Relaxed point defects in Ti5Nb2O14 (P42/mnm)

Each is one defect in a periodic cell, named by the atoms that it adds and removes. Nearby atoms may have rearranged, and its site needn't be the most stable one. Unless it was free, the lattice is the bulk crystal's, which may come from another functional.

One O vacancy (Nb16O111Ti40, net moment 15.5 μB), relaxed in r2SCAN:
167
Lattice="9.3294 0 0 9.3294 9.3294 0 18.6588 0 20.9776" pbc="T T T"
O 7.93 3.23 -0.001
Ti 9.306 4.663 0.018
O 6.102 6.102 -0.001
O 12.559 7.93 -0.001
Ti 13.992 9.306 0.018
Ti 14.052 4.723 0.069
Nb 11.663 2.334 1.323
O 3.742 0.926 1.461
O 8.402 0.884 1.513
O 10.255 3.742 1.461
O 5.627 3.775 1.473
O 8.416 5.583 1.473
O 13.105 5.627 1.473
O 10.213 8.402 1.513
O 14.913 8.416 1.473
Nb 6.984 2.301 1.583
Nb 11.631 6.984 1.583
Nb 16.432 7.102 1.601
O 12.66 3.33 2.886
Ti 9.425 0.095 2.993
O 6.052 1.383 3.003
O 10.76 1.43 3.027
O 7.937 3.237 2.993
O 10.712 6.052 3.003
O 15.407 6.078 2.96
O 12.566 7.937 2.993
Ti 9.323 4.631 3.064
Ti 14.052 4.723 3.073
O 17.264 7.935 3.06
Ti 13.961 9.323 3.064
Ti 11.828 2.499 4.248
O 8.472 0.935 4.533
O 12.992 0.943 4.496
O 10.273 3.662 4.496
O 14.907 3.686 4.467
O 13.016 5.578 4.467
O 17.693 5.573 4.459
O 14.903 8.364 4.459
O 19.594 8.472 4.533
Ti 6.991 2.323 4.589
Ti 16.223 6.893 4.585
Ti 11.652 6.991 4.589
Ti 13.944 4.615 5.902
Ti 18.65 4.638 5.873
Ti 18.456 9.127 5.911
Ti 23.297 9.32 5.873
O 15.402 1.355 6.021
O 12.47 3.141 5.972
O 17.234 3.27 6.03
O 15.318 5.988 6.037
O 20.014 6.072 6.021
O 17.193 7.864 5.982
O 21.929 7.905 6.03
O 8.48 0.94 7.407
Ti 16.321 2.308 7.418
Ti 20.966 6.991 7.418
O 19.599 8.48 7.407
O 12.999 0.937 7.475
O 14.879 3.675 7.503
O 19.596 3.67 7.475
O 13.004 5.55 7.503
O 17.702 5.573 7.499
Ti 16.281 6.952 7.458
O 24.232 8.373 7.499
Ti 11.833 2.504 7.669
Nb 18.654 4.646 8.893
Nb 14.063 4.734 8.907
Nb 23.304 9.325 8.893
Nb 9.362 0.033 8.955
O 15.412 1.394 9.001
O 10.789 1.46 8.969
O 17.234 3.232 9
O 15.42 6.09 9.041
O 20.053 6.082 9.001
O 17.265 7.935 8.976
O 21.89 7.904 9
O 12.602 3.273 9.096
O 13.059 0.915 10.493
O 17.758 0.932 10.466
Ti 16.312 2.331 10.464
O 14.915 3.747 10.488
O 19.573 3.729 10.493
O 17.745 5.582 10.477
O 22.405 5.586 10.488
Ti 20.99 6.983 10.464
Ti 16.386 7.057 10.481
O 19.59 8.429 10.466
O 24.241 8.416 10.477
Ti 20.952 2.293 10.601
O 15.412 1.422 11.974
O 20.074 1.415 12.021
O 17.225 3.243 11.975
O 21.897 3.238 11.999
Nb 18.649 4.659 12.045
Nb 23.325 4.666 12.047
O 20.081 6.083 11.974
O 24.754 6.095 11.969
O 21.902 7.896 11.975
O 26.571 7.912 11.991
Nb 23.318 9.32 12.045
Nb 27.978 9.319 12.098
O 13.071 0.92 13.497
O 17.714 0.942 13.489
Ti 16.311 2.339 13.499
O 19.578 3.741 13.497
O 24.24 3.755 13.498
O 17.736 5.581 13.496
O 22.414 5.581 13.498
Ti 20.998 6.982 13.499
Ti 25.614 6.955 13.506
O 24.24 8.406 13.496
O 28.93 8.385 13.489
Ti 21.009 2.35 13.6
O 15.398 1.426 14.968
O 20.077 1.418 14.989
O 17.228 3.248 14.974
O 21.902 3.244 14.997
O 20.085 6.068 14.968
O 24.747 6.088 14.985
O 21.907 7.899 14.974
O 26.564 7.905 14.957
Ti 18.665 0.007 15.052
Ti 18.655 4.66 15.068
Ti 23.321 4.662 15.092
Ti 23.319 9.325 15.068
Ti 25.652 2.324 16.382
Ti 25.692 7.034 16.389
Ti 30.312 6.993 16.382
O 17.697 0.918 16.502
O 22.403 0.903 16.493
Ti 20.972 2.313 16.513
O 19.562 3.744 16.493
O 24.229 3.757 16.493
O 22.416 5.57 16.493
O 27.084 5.578 16.493
O 24.237 8.425 16.493
O 28.907 8.367 16.502
Ti 18.665 0.007 17.882
O 20.042 1.383 17.933
O 21.917 3.258 17.933
O 24.732 6.073 17.931
Ti 23.316 0.007 17.952
O 24.713 1.424 17.975
O 26.579 3.247 17.964
Ti 23.272 4.613 17.98
Ti 27.995 4.658 17.952
O 29.412 6.054 17.975
O 26.557 7.898 17.971
O 31.235 7.92 17.964
Nb 25.648 2.348 19.407
Nb 25.59 6.932 19.384
Nb 30.336 6.989 19.407
O 22.405 0.908 19.484
O 27.036 0.882 19.479
Nb 20.983 2.324 19.537
O 28.896 3.746 19.484
O 24.266 3.787 19.471
O 27.07 5.562 19.484
O 31.776 5.607 19.471
O 28.87 8.377 19.479
O 33.55 8.411 19.484
O 22.024 3.365 20.902
Ti 27.941 9.282 20.883
O 19.953 1.295 20.951
O 24.725 1.414 20.973
O 29.402 6.066 20.973
O 26.559 7.9 20.964
